Relaxed structures from a DFT study of Hf on Al's site in ScAl7N8 (Cm)

They can include metastable forms and reference structures, such as a clean host or a free molecule. Learned potentials proposed many of the starting structures, and made any amorphous part.

A periodic cell (Al27HfN32Sc4, charge -2, atomic moments summing to 1.8 μB), relaxed in r2SCAN:
64
Lattice="-5.0116 6.3218 5.4805 5.0116 6.3218 -5.4805 -5.0257 6.3218 -5.484" pbc="T T T"
Al 0.006 11.082 -8.216
N -0.679 9.555 -7.488
Al -2.525 9.479 -7.343
Al -2.456 12.642 -7.306
N -0.549 12.642 -7.298
Al -2.525 15.805 -7.343
Sc -0.02 9.329 -5.545
Al -4.994 9.442 -5.455
N -3.051 9.471 -5.485
N 2.082 9.469 -5.487
N -2.957 12.642 -5.485
Al -4.993 15.842 -5.454
N -3.051 15.813 -5.485
Sc -5.031 12.642 -5.36
Al 2.56 7.902 -4.561
Al -2.443 11.059 -4.573
Al -2.443 14.225 -4.573
N -5.58 7.949 -4.5
Al -2.489 7.908 -4.512
N -5.608 10.899 -4.515
N -0.578 11.127 -4.548
N -5.608 14.385 -4.514
N -5.58 17.335 -4.5
N -0.682 7.885 -4.261
N -3.054 11.033 -2.771
Al 0.007 11.055 -2.792
N -3.054 14.251 -2.771
N -3.11 4.74 -2.694
N 1.932 4.765 -2.725
Al -5.005 7.88 -2.736
N -3.11 7.901 -2.694
N 1.932 7.876 -2.725
Al -4.989 10.978 -2.727
Al -4.989 14.307 -2.727
Al 0.032 4.749 -2.622
Al 0.032 7.891 -2.622
N -5.654 12.642 -2.237
N -5.691 9.408 -2.007
N -0.601 12.642 -2.001
Al -7.493 12.642 -1.94
Al -2.479 12.642 -1.885
N -0.528 3.122 -1.788
Al -2.441 3.152 -1.823
Al -2.499 6.321 -1.814
N -0.611 6.32 -1.812
Al -2.44 9.488 -1.823
N -0.527 9.518 -1.788
Hf -5.15 12.642 -0.173
Sc -5.032 9.633 -0.065
N -7.865 12.642 -0.052
Al -4.985 6.32 0.024
N -3.025 6.32 0.034
N -2.93 9.492 -0.007
N -2.898 12.642 -0.025
Al -2.462 4.697 0.929
N -5.589 7.835 0.933
Al -2.462 7.943 0.929
Al -2.452 11.06 0.919
Al -7.5 11.054 0.969
N -5.693 11.077 1.219
N -3.113 4.728 2.721
Al -5.004 7.907 2.689
N -3.112 7.912 2.721
Sc -4.974 6.32 5.416

A periodic cell (Al27HfN32Sc4, atomic moments summing to 0.6 μB), relaxed in r2SCAN:
64
Lattice="-5.0116 6.3218 5.4805 5.0116 6.3218 -5.4805 -5.0257 6.3218 -5.484" pbc="T T T"
Al 0.019 11.067 -8.208
N -0.675 9.528 -7.461
Al -2.533 9.486 -7.328
Al -2.451 12.639 -7.304
N -0.537 12.648 -7.296
Hf -0.032 6.432 -5.538
Sc 0.027 9.425 -5.543
Al -5.002 9.465 -5.475
N -3.065 9.482 -5.475
N 2.113 9.481 -5.485
N -2.961 12.636 -5.486
N -3.034 15.802 -5.47
Sc -5.031 12.647 -5.447
Al -4.982 15.812 -5.437
Al -2.455 11.064 -4.555
Al -2.468 14.199 -4.552
Al -2.528 7.936 -4.492
Al 2.584 7.925 -4.54
N -5.57 7.971 -4.492
N -5.609 10.939 -4.532
N -0.586 11.135 -4.507
N -5.595 14.34 -4.483
N -5.568 17.318 -4.497
N -0.689 7.926 -4.329
Al -4.983 10.992 -2.801
Al 0.018 11.056 -2.757
N -3.083 4.73 -2.712
Al 0.035 4.742 -2.69
N 1.934 4.761 -2.728
Al -5.001 7.908 -2.717
N -3.107 7.917 -2.685
N 1.941 7.887 -2.727
N -3.073 11.04 -2.732
N -3.052 14.233 -2.745
Al -4.974 14.273 -2.7
Al 0.031 7.91 -2.65
N -5.622 12.589 -2.039
N -0.618 6.315 -1.907
N -5.65 9.479 -1.938
Al -7.504 12.63 -1.904
Al -2.466 12.641 -1.875
N -0.593 12.633 -1.944
Al -2.429 3.15 -1.827
N -0.519 3.137 -1.824
Al -2.506 6.321 -1.826
Al -7.531 9.484 -1.846
Al -2.435 9.485 -1.808
N -0.525 9.502 -1.778
Al -4.982 6.296 0.031
N -3.024 6.323 0.026
Sc -5.014 9.445 0.004
N -2.942 9.488 0.013
Sc -9.981 12.641 -0.022
N -2.93 12.621 0.01
N -7.862 12.65 -0.017
Al -2.461 4.719 0.933
Al -2.448 7.92 0.949
N -5.601 7.785 0.978
Al -7.493 11.047 0.965
Al -2.422 11.033 0.959
N -5.621 11.071 1.052
N -3.095 4.73 2.737
Al -4.988 7.88 2.731
N -3.091 7.896 2.745

A periodic cell (Al27HfN32Sc4, charge +1), relaxed in r2SCAN:
64
Lattice="-5.0116 6.3218 5.4805 5.0116 6.3218 -5.4805 -5.0257 6.3218 -5.484" pbc="T T T"
Al 0.024 10.99 -8.217
N -0.645 9.458 -7.424
Al -2.522 9.472 -7.338
Al -2.499 12.596 -7.278
Al -2.577 15.844 -7.294
N -0.579 12.517 -7.23
N -2.948 6.332 -5.487
Al 0.025 6.325 -5.465
Al -4.98 9.514 -5.517
N -3.035 9.481 -5.473
Sc -0.014 9.495 -5.497
N 2.054 9.496 -5.495
Sc -5.04 12.647 -5.464
N -2.975 12.642 -5.463
Al -4.993 15.804 -5.438
N -3.05 15.812 -5.447
Al -2.423 7.892 -4.571
Al 2.493 7.914 -4.585
N -5.651 8.001 -4.628
N -0.55 7.818 -4.493
N -5.601 10.954 -4.489
Al -2.476 11.075 -4.531
N -0.599 11.139 -4.476
Al -2.474 14.212 -4.536
N -5.613 14.321 -4.491
N -5.604 17.308 -4.493
N -3.083 4.737 -2.723
N 1.928 4.742 -2.733
Al 0.029 4.769 -2.739
Hf -5.055 7.91 -2.729
N -3.007 7.92 -2.728
Al 0.053 7.888 -2.729
N 2.004 7.886 -2.72
N -3.084 11.043 -2.72
Al -4.984 11.102 -2.735
Al 0.027 11.083 -2.738
Al -4.986 14.243 -2.739
N -3.081 14.242 -2.729
N -0.64 12.644 -1.963
N -0.528 3.175 -1.854
N -0.597 6.328 -1.927
N -5.696 9.597 -1.877
Al -2.518 12.648 -1.852
Al -2.44 3.162 -1.837
Al -2.47 6.297 -1.824
Al -2.397 9.51 -1.808
N -0.49 9.487 -1.812
Al -7.457 12.656 -1.838
N -5.545 12.667 -1.827
Sc 0.008 12.62 -0.057
N -3.024 6.318 0.017
Sc -5.014 9.518 0.045
N -2.944 9.486 -0.004
N -3.042 12.633 0.003
Al -4.977 6.295 0.079
Al -2.46 4.72 0.949
Al -2.465 7.919 0.947
Al -7.486 11.088 0.947
Al -2.461 11.055 0.944
N -5.6 7.815 0.97
N -5.61 11.183 0.997
Al -4.992 7.887 2.737
N -3.088 7.888 2.749
N -3.083 4.77 2.753

A periodic cell (Al27HfN32Sc4, charge -1, atomic moments summing to 1.2 μB), relaxed in r2SCAN:
64
Lattice="-5.0116 6.3218 5.4805 5.0116 6.3218 -5.4805 -5.0257 6.3218 -5.484" pbc="T T T"
Al 0.038 11.048 -8.259
N -0.631 9.475 -7.44
Al -2.506 9.479 -7.332
Al -2.525 12.582 -7.26
Al -2.564 15.844 -7.308
N -0.659 12.419 -7.167
Al 0.021 6.305 -5.464
Al -4.982 9.523 -5.481
N -3.016 9.486 -5.459
Sc -0.043 9.542 -5.497
N 2.017 9.514 -5.482
Sc -4.971 6.331 -5.353
N 1.962 6.321 -5.449
N -3.006 12.646 -5.437
Al -4.995 15.797 -5.45
N -3.055 15.799 -5.448
Al -2.412 7.873 -4.554
Al 2.497 7.937 -4.563
N -5.697 8.087 -4.601
N -0.529 7.826 -4.514
N -5.599 10.986 -4.491
Al -2.463 11.092 -4.509
Al -2.488 14.211 -4.503
N -5.604 14.317 -4.483
N -5.638 17.246 -4.507
N -0.59 11.19 -4.446
Al 0.024 4.738 -2.767
N -3.047 4.715 -2.717
N 1.912 4.73 -2.726
N -2.899 7.927 -2.719
Al 0.041 7.886 -2.74
N 1.972 7.876 -2.703
Al -4.986 11.098 -2.732
N -3.072 11.054 -2.698
Al 0.022 11.118 -2.698
N -3.083 14.237 -2.691
Al -4.981 14.25 -2.728
Hf -4.985 7.793 -2.643
N -0.577 6.308 -1.949
N -5.736 9.635 -1.937
N -0.618 12.651 -1.864
Al -2.437 3.159 -1.808
N -0.525 3.182 -1.819
Al -2.447 6.294 -1.831
Al -2.392 9.503 -1.789
N -0.48 9.487 -1.818
Al -7.447 12.649 -1.837
Al -2.489 12.65 -1.804
N -5.536 12.676 -1.836
N -2.984 6.31 0.027
Sc -0.033 6.332 0.008
Sc -5.002 9.387 -0.041
N -2.915 9.488 0.013
N -7.891 12.639 -0.019
Al -4.97 6.384 0.062
Al -2.459 7.923 0.95
Al -2.473 11.049 0.949
Al -7.45 11.071 0.941
Al -2.461 4.719 0.961
N -5.582 11.137 0.966
N -5.645 7.802 1.082
N -3.096 4.78 2.753
Al -4.994 7.88 2.804
N -3.079 7.891 2.761

A periodic cell (Al27HfN32Sc4, charge -3, atomic moments summing to 1.1 μB), relaxed in r2SCAN:
64
Lattice="-5.0116 6.3218 5.4805 5.0116 6.3218 -5.4805 -5.0257 6.3218 -5.484" pbc="T T T"
Al 0.073 11.059 -8.295
N -0.583 9.465 -7.548
Al -2.447 9.505 -7.404
Al -2.501 12.606 -7.295
Al -2.569 15.813 -7.331
N -0.619 12.442 -7.234
N -2.729 9.619 -5.559
Sc -0.242 9.542 -5.525
N 1.861 9.516 -5.517
N -2.976 12.669 -5.458
Al -4.982 15.82 -5.466
N -3.046 15.786 -5.458
Sc -4.91 6.458 -5.349
Al -4.923 9.289 -5.333
Al -2.614 7.903 -4.564
Al 2.199 7.891 -4.566
N -5.607 17.303 -4.55
N -0.567 7.798 -4.517
N -5.592 10.892 -4.521
Al -2.395 11.145 -4.533
Al -2.464 14.217 -4.521
N -5.576 14.299 -4.539
N -0.535 11.258 -4.444
N 1.934 4.746 -2.766
Hf -4.903 7.855 -2.817
Al -4.969 11.066 -2.773
Al -4.949 14.235 -2.777
N -3.018 4.694 -2.724
Al 0.044 4.686 -2.74
Al -0.071 7.868 -2.726
N 1.845 7.871 -2.662
N -3.051 11.048 -2.728
Al 0.047 11.135 -2.706
N -3.057 14.221 -2.714
N -2.75 7.919 -2.618
N -5.727 9.624 -1.953
N -0.564 6.245 -1.929
Al -7.426 12.621 -1.882
N -5.53 12.66 -1.914
N -0.611 12.655 -1.861
Al -2.44 3.134 -1.772
N -0.5 3.128 -1.755
Al -2.428 6.273 -1.82
Al -2.357 9.514 -1.782
N -0.468 9.524 -1.821
Al -2.493 12.641 -1.797
Sc -4.97 9.375 -0.072
N -7.774 12.559 -0.08
N -2.955 6.287 0.03
Sc -0.008 6.259 0.004
Al -4.933 6.406 0.003
N -2.884 9.496 0.019
Al -5.122 12.589 -0.004
N -3.19 12.581 -0.027
N -1.05 1.649 0.914
Al -2.477 4.651 0.925
Al -2.433 7.91 0.919
Al -7.434 11.042 0.931
Al -2.46 11.088 0.914
N -5.577 11.07 0.995
N -5.623 7.812 1.064
N -3.079 4.754 2.725
N -3.061 7.887 2.733
Al -4.983 7.875 2.797

A periodic cell (Al27HfN32Sc4, charge -3, atomic moments summing to 2.1 μB), relaxed in r2SCAN:
64
Lattice="-5.0116 6.3218 5.4805 5.0116 6.3218 -5.4805 -5.0257 6.3218 -5.484" pbc="T T T"
Al 0.043 11.073 -8.305
N -0.607 9.468 -7.523
Al -2.478 9.48 -7.386
Al -2.506 12.593 -7.284
Al -2.566 15.818 -7.32
N -0.638 12.425 -7.202
Al -4.913 9.305 -5.484
Sc -0.168 9.542 -5.533
N 1.905 9.507 -5.513
N -2.846 9.563 -5.513
N -2.98 12.657 -5.45
Al -4.983 15.818 -5.464
N -3.04 15.78 -5.451
Sc -4.893 6.488 -5.395
Al -2.508 7.88 -4.558
Al 2.317 7.903 -4.57
N -5.618 17.287 -4.559
N -0.55 7.81 -4.526
N -5.58 10.89 -4.539
Al -2.422 11.121 -4.518
N -0.557 11.22 -4.454
Al -2.456 14.204 -4.501
N -5.577 14.296 -4.541
Al 0.03 4.719 -2.769
N 1.924 4.737 -2.756
Al -4.984 11.053 -2.778
Al -4.972 14.236 -2.775
N -3.049 4.708 -2.736
Hf -4.942 7.851 -2.736
N -2.797 7.921 -2.656
Al -0.03 7.877 -2.737
N 1.884 7.868 -2.682
N -3.073 11.034 -2.722
Al 0.036 11.117 -2.712
N -3.082 14.222 -2.707
N -0.571 6.276 -1.947
N -5.734 9.63 -1.921
Al -7.435 12.635 -1.872
N -0.658 12.599 -1.881
N -5.53 12.655 -1.905
Al -2.46 3.154 -1.804
N -0.564 3.208 -1.831
Al -2.438 6.278 -1.835
Al -2.365 9.505 -1.791
N -0.468 9.502 -1.825
Al -2.507 12.629 -1.806
N -7.778 12.579 -0.054
N -2.96 6.285 0.019
Sc -0.015 6.263 -0.004
Al -4.95 6.399 0.035
Sc -4.986 9.37 -0.031
N -2.901 9.489 0.005
Al -5.079 12.602 -0.015
N -3.15 12.605 -0.007
N -0.919 1.716 0.932
Al -2.456 4.662 0.926
Al -2.432 7.909 0.911
Al -7.436 11.045 0.931
Al -2.453 11.071 0.914
N -5.574 11.101 0.97
N -5.613 7.801 1.12
N -3.082 4.757 2.729
N -3.04 7.883 2.712
Al -4.968 7.869 2.905

A periodic cell (Al27HfN32Sc4, charge -2, atomic moments summing to 0.6 μB), relaxed in r2SCAN:
64
Lattice="-5.0116 6.3218 5.4805 5.0116 6.3218 -5.4805 -5.0257 6.3218 -5.484" pbc="T T T"
Al 0.075 11.078 -8.283
N -0.584 9.479 -7.543
Al -2.45 9.505 -7.406
Al -2.479 12.616 -7.283
Al -2.554 15.808 -7.313
N -0.569 12.522 -7.212
N -2.77 9.603 -5.563
Sc -0.236 9.51 -5.522
N 1.862 9.516 -5.52
Sc -5.021 12.58 -5.461
N -2.959 12.659 -5.454
Al -4.976 15.816 -5.455
Sc -4.892 6.422 -5.414
Al -4.898 9.31 -5.398
N -3.032 15.788 -5.45
Al 2.207 7.887 -4.585
N -0.58 7.796 -4.486
Al -2.63 7.896 -4.54
N -5.589 10.875 -4.509
Al -2.416 11.12 -4.524
Al -2.444 14.212 -4.534
N -5.58 14.298 -4.535
N -5.606 17.307 -4.548
N -0.557 11.199 -4.424
Hf -4.992 7.879 -2.94
N 1.948 4.762 -2.758
Al -4.965 11.061 -2.757
Al -4.943 14.243 -2.778
N -3.023 4.706 -2.719
Al 0.052 4.714 -2.718
Al -0.045 7.871 -2.709
N 1.878 7.873 -2.67
N -3.056 11.044 -2.721
Al 0.055 11.105 -2.695
N -3.042 14.226 -2.728
N -2.843 7.923 -2.585
N -0.575 6.264 -1.906
N -5.68 9.577 -1.903
Al -7.42 12.625 -1.886
N -5.525 12.661 -1.909
N -0.61 12.651 -1.906
Al -2.438 3.14 -1.78
N -0.494 3.132 -1.793
Al -2.447 6.285 -1.814
Al -2.368 9.508 -1.784
N -0.476 9.51 -1.803
Al -2.492 12.643 -1.805
N -7.769 12.562 -0.082
N -2.992 6.294 0.036
Sc -4.984 9.484 -0.003
N -2.919 9.486 0.019
Al -5.129 12.611 0
N -3.196 12.578 -0.03
Al -4.943 6.299 0.061
N -1.038 1.643 0.817
Al -2.475 4.648 0.925
Al -2.434 7.907 0.93
Al -7.451 11.053 0.944
Al -2.458 11.089 0.914
N -5.572 7.812 0.984
N -5.588 11.101 1.02
N -3.061 4.74 2.733
N -3.059 7.887 2.733
Al -4.975 7.872 2.764

A periodic cell (Al27HfN32Sc4, charge -2, atomic moments summing to 1.7 μB), relaxed in r2SCAN:
64
Lattice="-5.0116 6.3218 5.4805 5.0116 6.3218 -5.4805 -5.0257 6.3218 -5.484" pbc="T T T"
Al 0.04 11.03 -8.267
N -0.625 9.453 -7.452
Al -2.494 9.485 -7.337
Al -2.481 12.598 -7.235
N -0.633 12.314 -7.125
N 1.963 6.32 -5.457
Al -4.97 9.533 -5.479
N -3.004 9.498 -5.462
N 2.016 9.523 -5.491
Sc -0.047 9.553 -5.509
Al -4.995 15.795 -5.454
N -3.008 12.64 -5.427
N -3.052 15.809 -5.439
Sc -4.98 6.333 -5.324
Al 2.506 7.941 -4.581
N -5.696 8.105 -4.628
N -0.538 7.834 -4.526
Al -2.427 7.884 -4.537
N -5.591 11.013 -4.518
Al -2.453 11.096 -4.504
Al -2.451 14.205 -4.528
N -5.609 14.316 -4.487
N -5.652 17.229 -4.512
N -0.587 11.173 -4.418
Al 0.029 4.743 -2.775
Al 0.043 7.889 -2.755
Al -4.959 11.142 -2.763
N -3.042 4.711 -2.727
N 1.917 4.742 -2.718
N -2.946 7.92 -2.72
N 1.979 7.873 -2.729
N -3.055 11.064 -2.699
Al 0.026 11.106 -2.678
Al -4.971 14.247 -2.739
N -3.07 14.237 -2.703
Hf -5.105 7.804 -2.595
N -0.595 6.315 -1.975
N -5.723 9.731 -1.984
Al -2.429 3.162 -1.817
N -0.516 3.19 -1.818
Al -2.473 6.308 -1.84
Al -7.53 9.498 -1.814
Al -2.427 9.478 -1.785
N -0.494 9.473 -1.813
Al -7.443 12.642 -1.828
N -0.604 12.64 -1.835
N -5.53 12.693 -1.84
Al -2.471 12.653 -1.808
Sc -5.075 9.347 -0.072
N -2.987 6.311 0.032
Sc -0.034 6.347 -0.023
N -2.948 9.48 0.016
N -7.902 12.647 -0.007
Al -4.99 12.629 0.01
Al -4.981 6.369 0.078
Al -2.47 7.927 0.95
Al -2.49 11.036 0.946
Al -7.439 11.077 0.941
Al -2.456 4.726 0.965
N -5.575 11.14 0.96
N -5.62 7.772 1.14
N -3.095 4.77 2.764
Al -4.976 7.874 2.838
N -3.068 7.888 2.775

A periodic cell (Al27HfN32Sc4, atomic moments summing to 0.6 μB), relaxed in r2SCAN:
64
Lattice="-5.0116 6.3218 5.4805 5.0116 6.3218 -5.4805 -5.0257 6.3218 -5.484" pbc="T T T"
Al 0.03 10.978 -8.228
N -0.643 9.45 -7.429
Al -2.518 9.474 -7.34
Al -2.506 12.585 -7.282
Al -2.592 15.862 -7.301
N -0.615 12.45 -7.249
Al 0.032 6.309 -5.466
N 1.981 6.32 -5.469
Al -4.974 9.508 -5.494
N -3.022 9.486 -5.476
Sc -0.012 9.52 -5.498
N 2.058 9.496 -5.487
N -2.993 12.647 -5.466
Al -5.003 15.809 -5.451
N -3.068 15.811 -5.453
Al -2.409 7.891 -4.579
Al 2.524 7.919 -4.573
N -5.624 8.006 -4.592
N -0.533 7.823 -4.514
N -5.595 10.965 -4.498
Al -2.464 11.089 -4.538
N -0.588 11.184 -4.496
Al -2.492 14.215 -4.529
N -5.601 14.324 -4.491
N -5.595 17.309 -4.497
Al 0.029 4.75 -2.767
N -2.952 7.913 -2.756
Al 0.02 11.104 -2.752
N -3.072 4.732 -2.73
N 1.924 4.734 -2.738
Al 0.058 7.887 -2.746
N 2.001 7.886 -2.717
N -3.076 11.046 -2.721
Al -4.984 11.118 -2.743
Al -4.981 14.242 -2.738
N -3.084 14.243 -2.713
Hf -5.025 7.913 -2.596
N -0.581 6.319 -1.954
N -5.752 9.672 -1.908
N -0.637 12.645 -1.937
Al -2.434 3.163 -1.827
N -0.524 3.178 -1.833
Al -2.454 6.301 -1.836
Al -2.393 9.496 -1.81
N -0.48 9.492 -1.833
Al -2.511 12.649 -1.839
Al -7.452 12.656 -1.843
N -5.541 12.678 -1.833
N -2.985 6.313 0.015
Sc -0.029 6.328 0.001
Al -4.962 6.38 0.029
Sc -4.976 9.416 -0.016
N -2.884 9.5 0.005
N -7.941 12.65 -0.013
Al -2.455 4.723 0.949
Al -2.453 7.922 0.94
Al -7.46 11.074 0.931
Al -2.451 11.061 0.944
N -5.644 7.804 1.038
N -5.592 11.153 0.968
N -3.099 4.788 2.743
N -3.085 7.89 2.747
Al -4.995 7.89 2.758
Sc -4.989 6.315 5.45

A periodic cell (Al55HfN64Sc8, charge +1), relaxed in r2SCAN:
128
Lattice="-10.0372 -6.3218 -0.0035 10.0372 -6.3218 0.0035 0.0141 -6.3218 10.9645" pbc="T T T"
Al 0.038 -9.479 0.024
N 1.985 -9.486 0.018
N -7.967 -6.322 -0.002
Al -4.977 -6.322 0.027
N -3.026 -6.322 0.014
Al 5.039 -6.322 0.025
N 7.002 -6.322 0.025
Al 0.038 -3.165 0.024
N 1.985 -3.159 0.018
Al 2.564 -11.078 0.94
Al -2.462 -11.015 0.885
Al 7.575 -7.951 0.888
Al -7.473 -7.887 0.936
Al -2.462 -7.909 0.941
Al 2.544 -7.889 0.934
Al 2.543 -4.755 0.934
Al -2.462 -4.735 0.941
N -0.586 -10.97 0.989
N -0.576 -7.997 0.992
N -5.595 -7.808 0.986
N 4.424 -7.81 0.979
N -5.594 -4.836 0.985
N 4.423 -4.834 0.978
N -0.576 -4.647 0.992
N -0.586 -1.674 0.989
Al -5.037 -11.036 2.725
N -3.121 -10.958 2.684
Al 0.074 -11.01 2.728
N 6.917 -8.008 2.688
N -8.081 -7.922 2.75
Al -4.986 -7.872 2.745
Al 0.048 -7.914 2.747
Al 5.001 -7.93 2.729
Al -4.985 -4.772 2.745
Al 0.048 -4.73 2.747
Al 0.074 -1.634 2.728
N 1.956 -11.045 2.753
N -3.077 -7.862 2.751
N 1.963 -7.913 2.761
N -3.076 -4.783 2.751
N 1.963 -4.731 2.761
N -0.622 -9.481 3.543
N -5.647 -6.322 3.546
N 4.466 -6.322 3.545
N -0.622 -3.163 3.543
Hf -2.495 -12.644 3.647
Al 2.513 -12.644 3.642
Al 7.534 -9.551 3.64
Al -2.503 -9.414 3.637
Al 2.537 -6.322 3.639
N -0.445 -12.643 3.669
Al -7.453 -9.479 3.664
N -5.543 -9.468 3.668
Al 2.584 -9.488 3.667
N 4.495 -9.498 3.671
Al -2.423 -6.322 3.66
N -0.502 -6.322 3.664
N 2.01 -12.644 5.507
N -7.971 -9.477 5.482
Al -4.98 -9.474 5.513
N -3.02 -9.485 5.493
Sc -0.001 -9.485 5.484
N 2.066 -9.489 5.485
Al 5.058 -9.492 5.516
N 7.018 -9.48 5.496
Sc 10.036 -9.48 5.488
Sc -5.013 -6.322 5.479
N -2.94 -6.322 5.48
Al 0.058 -6.322 5.51
N 2.028 -6.322 5.498
Sc 4.932 -6.322 5.533
N -3.007 -12.643 5.596
Al 0.087 -12.644 5.554
Al 2.571 -14.241 6.437
Al 7.587 -11.086 6.433
Al -7.487 -11.034 6.438
Al 2.572 -11.046 6.437
Al -2.451 -7.88 6.429
Al 2.55 -7.932 6.441
Al -2.466 -14.239 6.478
N -0.587 -14.125 6.472
N -0.587 -11.161 6.472
Al -2.466 -11.048 6.479
N 4.451 -10.972 6.475
N -5.604 -10.947 6.485
N -5.587 -7.993 6.472
N 4.434 -8.018 6.488
N -0.565 -7.807 6.47
N -0.564 -4.836 6.47
Al -4.985 -14.249 8.243
Al 0.042 -14.205 8.235
N 1.948 -14.21 8.241
Al -9.996 -11.082 8.231
N -8.091 -11.078 8.242
Al 0.043 -11.082 8.235
N 1.948 -11.078 8.24
Al -4.985 -11.038 8.243
Al 5.06 -11.046 8.234
N 6.971 -11.05 8.24
Al -4.977 -7.919 8.23
N -3.066 -7.916 8.236
Al 0.041 -7.883 8.234
N 1.946 -7.888 8.245
N -3.077 -14.246 8.258
N -3.077 -11.041 8.258
N -0.623 -12.643 9.022
N -5.641 -9.476 9.03
N 4.397 -9.489 9.033
N -0.619 -6.322 9.03
Al -2.422 -15.806 9.135
N -0.508 -15.804 9.144
Al 2.515 -15.804 9.127
Al -7.444 -12.644 9.138
N -5.527 -12.644 9.144
Al -2.505 -12.644 9.129
Al 2.591 -12.644 9.14
N 4.509 -12.643 9.146
Al 7.537 -12.644 9.121
Al -2.423 -9.481 9.135
N -0.508 -9.483 9.144
Al 2.515 -9.484 9.127
N -2.936 -15.785 10.943
N -2.936 -9.502 10.943
Sc 0.002 -12.644 10.956
N 2.071 -12.644 10.961
Sc -5.01 -9.487 10.956
Sc 5.028 -9.479 10.959
Sc 0.018 -6.322 10.958

A periodic cell (Al55HfN64Sc8, charge -1, atomic moments summing to 1.2 μB), relaxed in r2SCAN:
128
Lattice="-10.0372 -6.3218 -0.0035 10.0372 -6.3218 0.0035 0.0141 -6.3218 10.9645" pbc="T T T"
Al 0.042 -9.488 0.033
N 1.985 -9.492 0.016
Al -4.982 -6.322 0.02
N -3.029 -6.322 0.015
Sc -0.01 -6.322 0.004
N 2.057 -6.322 0
Al 5.047 -6.322 0.04
N 7.01 -6.322 0.008
Al 0.041 -3.155 0.033
N 1.985 -3.152 0.016
Al 2.553 -11.082 0.949
Al -2.452 -11.019 0.885
Al -7.484 -7.883 0.946
Al -2.47 -7.913 0.94
Al 2.548 -7.892 0.939
Al 7.584 -7.947 0.888
Al 2.548 -4.751 0.94
Al -2.469 -4.73 0.94
N -0.573 -10.975 0.987
N -0.585 -8 0.987
N -5.601 -7.804 0.984
N 4.417 -7.821 0.967
N -5.601 -4.839 0.983
N 4.418 -4.823 0.968
N -0.585 -4.644 0.987
N -0.573 -1.668 0.987
N -3.131 -10.905 2.612
N 6.906 -8.061 2.616
N -8.11 -7.912 2.75
Al -4.998 -7.872 2.746
Al 0.03 -7.926 2.744
N 1.928 -7.93 2.749
Al -4.997 -4.772 2.745
Al 0.03 -4.717 2.745
Al 0.017 -11.059 2.762
N 1.928 -11.054 2.754
Al -5.027 -11.041 2.753
Al -10.021 -7.906 2.759
N -3.086 -7.857 2.751
Al 5.01 -7.924 2.756
N -3.086 -4.787 2.751
N 1.928 -4.714 2.75
N 4.352 -6.322 3.443
N -0.634 -9.481 3.537
N -5.662 -6.322 3.545
N -0.635 -3.162 3.537
Al 7.521 -9.527 3.625
Al -2.516 -9.439 3.622
Al 2.506 -6.322 3.618
Hf -2.737 -12.644 3.714
N -0.496 -12.642 3.712
Al 2.488 -12.644 3.653
Al -7.466 -9.47 3.657
Al 2.571 -9.496 3.66
N 4.473 -9.519 3.663
N -5.565 -9.447 3.659
Al -2.434 -6.322 3.656
N -0.516 -6.322 3.659
Sc 5.059 -6.321 5.435
Al 0.036 -12.643 5.548
N 2.006 -12.643 5.518
Sc 5.01 -12.644 5.48
N -7.97 -9.482 5.48
Al -4.955 -9.514 5.495
N -2.99 -9.479 5.498
Sc -0.001 -9.475 5.476
N 2.067 -9.484 5.483
Al 5.082 -9.452 5.499
N 7.047 -9.486 5.501
N -2.945 -6.322 5.476
Al 0.057 -6.322 5.507
N 2.003 -6.322 5.486
Sc -0.001 -3.168 5.475
N -2.86 -12.643 5.78
Al 2.574 -14.244 6.432
Al 7.588 -11.085 6.426
Al -7.453 -11.05 6.418
Al 2.574 -11.043 6.431
Al -2.449 -7.881 6.423
Al 2.584 -7.916 6.421
Al -2.422 -14.242 6.512
N -0.53 -14.159 6.504
N -0.53 -11.127 6.504
N -5.59 -10.955 6.478
Al -2.422 -11.045 6.512
N 4.461 -10.962 6.467
N -5.576 -8.004 6.462
N 4.447 -8.01 6.481
N -0.566 -7.799 6.472
N -0.566 -4.843 6.472
Al -4.965 -14.243 8.217
Al -9.982 -11.086 8.224
N -8.08 -11.079 8.233
N 6.979 -11.051 8.236
Al -4.965 -11.045 8.217
Al 5.065 -11.04 8.228
Al -4.972 -7.927 8.224
N -3.059 -7.915 8.233
Al 0.055 -7.88 8.228
N 1.958 -7.887 8.237
N -3.058 -14.265 8.29
Al 0.071 -14.213 8.251
N 1.974 -14.212 8.252
Al 0.071 -11.074 8.251
N 1.974 -11.075 8.251
N -3.058 -11.023 8.29
N -0.601 -12.644 9.033
N -5.627 -9.483 9.03
N 4.41 -9.483 9.034
N -0.614 -6.322 9.024
Al -2.414 -15.813 9.143
Al 2.533 -15.811 9.128
Al -7.432 -12.644 9.13
N -5.519 -12.644 9.141
Al -2.493 -12.644 9.123
Al 2.607 -12.644 9.147
N 4.52 -12.644 9.144
Al 7.539 -12.644 9.119
Al -2.414 -9.475 9.143
Al 2.533 -9.477 9.128
N -0.496 -15.815 9.151
N -0.496 -9.472 9.151
N -2.928 -15.786 10.935
N -2.928 -9.502 10.935
Sc -5.001 -15.803 10.96
N -7.953 -12.644 10.953
Sc -5 -9.485 10.959
Sc 0.015 -6.322 10.957
